Relaxed crystal structures

CdZnSi2P4 (I-4), relaxed in HSE06:
{"group": "I-4", "cell": {"a": 5.543, "c": 10.496}, "sites": [["Cd", "2a", 0, 0, 0], ["Zn", "2c", 0, 0.5, 0.25], ["Si", "2b", 0, 0, 0.5], ["Si", "2d", 0, 0.5, 0.75], ["P", "8g", 0.2166, 0.2395, 0.63]]}

MgAl2SiP4 (Pmn21), relaxed in HSE06:
{"group": "Pmn2_1", "cell": {"a": 7.865, "b": 6.639, "c": 6.347}, "sites": [["Al", "4b", 0.2526, 0.3312, 0], ["Mg", "2a", 0, 0.8407, -0.0035], ["Si", "2a", 0, 0.1781, 0.4996], ["P", "2a", 0, 0.8529, 0.3968], ["P", "2a", 0, 0.1964, 0.8548], ["P", "4b", 0.2312, 0.334, 0.3743]]}

GaAl3P4 (P3m1), relaxed in HSE06:
{"group": "P3m1", "cell": {"a": 3.864, "c": 12.687}, "sites": [["Ga", "1b", "1/3", "2/3", 0], ["Al", "1c", "2/3", "1/3", 0.2496], ["Al", "1b", "1/3", "2/3", 0.4996], ["Al", "1c", "2/3", "1/3", 0.7494], ["P", "1b", "1/3", "2/3", 0.1874], ["P", "1c", "2/3", "1/3", 0.437], ["P", "1b", "1/3", "2/3", 0.687], ["P", "1c", "2/3", "1/3", 0.9369]]}

GaAl4P5 (Cmc21), relaxed in HSE06:
{"group": "Cmc2_1", "cell": {"a": 3.866, "b": 33.478, "c": 6.342}, "sites": [["Ga", "4a", 0, 0.8666, 0], ["Al", "4a", 0, 0.0666, -0.0012], ["Al", "4a", 0, 0.2667, -0.0012], ["Al", "4a", 0, 0.4666, -0.0012], ["Al", "4a", 0, 0.6667, -0.0012], ["P", "4a", 0, 0.8667, 0.3749], ["P", "4a", 0, 0.0667, 0.3738], ["P", "4a", 0, 0.2666, 0.3737], ["P", "4a", 0, 0.4667, 0.3737], ["P", "4a", 0, 0.6667, 0.3738]]}

GaAl4P5 (Cmc21), relaxed in HSE06:
{"group": "Cmc2_1", "cell": {"a": 19.331, "b": 6.695, "c": 6.342}, "sites": [["Ga", "4a", 0, 0.3335, 0.001], ["Al", "8b", 0.1999, 0.3334, -0.001], ["Al", "8b", 0.4, 0.3334, -0.0006], ["P", "4a", 0, 0.3332, 0.3756], ["P", "8b", 0.2, 0.3332, 0.374], ["P", "8b", 0.4001, 0.3333, 0.3743]]}

LiBeP (P63mc), relaxed in HSE06:
{"group": "P6_3mc", "cell": {"a": 3.709, "c": 5.968}, "sites": [["Li", "2a", 0, 0, 0.19], ["Be", "2b", "1/3", "2/3", 0.004], ["P", "2b", "1/3", "2/3", 0.3957]]}

GaAl4P5 (Cm), relaxed in HSE06:
{"group": "Cm", "cell": {"a": 14.336, "b": 3.867, "c": 14.818, "beta": 92.51}, "sites": [["Ga", "2a", 0, 0, 0], ["Ga", "2a", 0.2668, 0, 0.9667], ["Al", "2a", 0.3996, 0, 0.1999], ["Al", "2a", 0.7994, 0, 0.3998], ["Al", "2a", 0.1992, 0, 0.6], ["Al", "2a", 0.5993, 0, 0.8002], ["Al", "2a", 0.6663, 0, 0.1663], ["Al", "2a", 0.0661, 0, 0.3665], ["Al", "2a", 0.4659, 0, 0.5666], ["Al", "2a", 0.866, 0, 0.7667], ["P", "2a", 0.15, 0, 0.0749], ["P", "2a", 0.5497, 0, 0.2747], ["P", "2a", 0.9494, 0, 0.4748], ["P", "2a", 0.3492, 0, 0.675], ["P", "2a", 0.7494, 0, 0.875], ["P", "2a", 0.4166, 0, 0.0418], ["P", "2a", 0.8163, 0, 0.2414], ["P", "2a", 0.2161, 0, 0.4416], ["P", "2a", 0.6159, 0, 0.6418], ["P", "2a", 0.0161, 0, 0.8416]]}

GaAl4P5 (Imm2), relaxed in HSE06:
{"group": "Imm2", "cell": {"a": 3.873, "b": 19.362, "c": 5.475}, "sites": [["Ga", "2a", 0, 0, 0], ["Al", "4d", 0, 0.1999, 0.0002], ["Al", "4d", 0, 0.4, 0.0003], ["P", "2b", 0, 0.5, 0.2497], ["P", "4d", 0, 0.1, 0.2507], ["P", "4d", 0, 0.3, 0.2502]]}
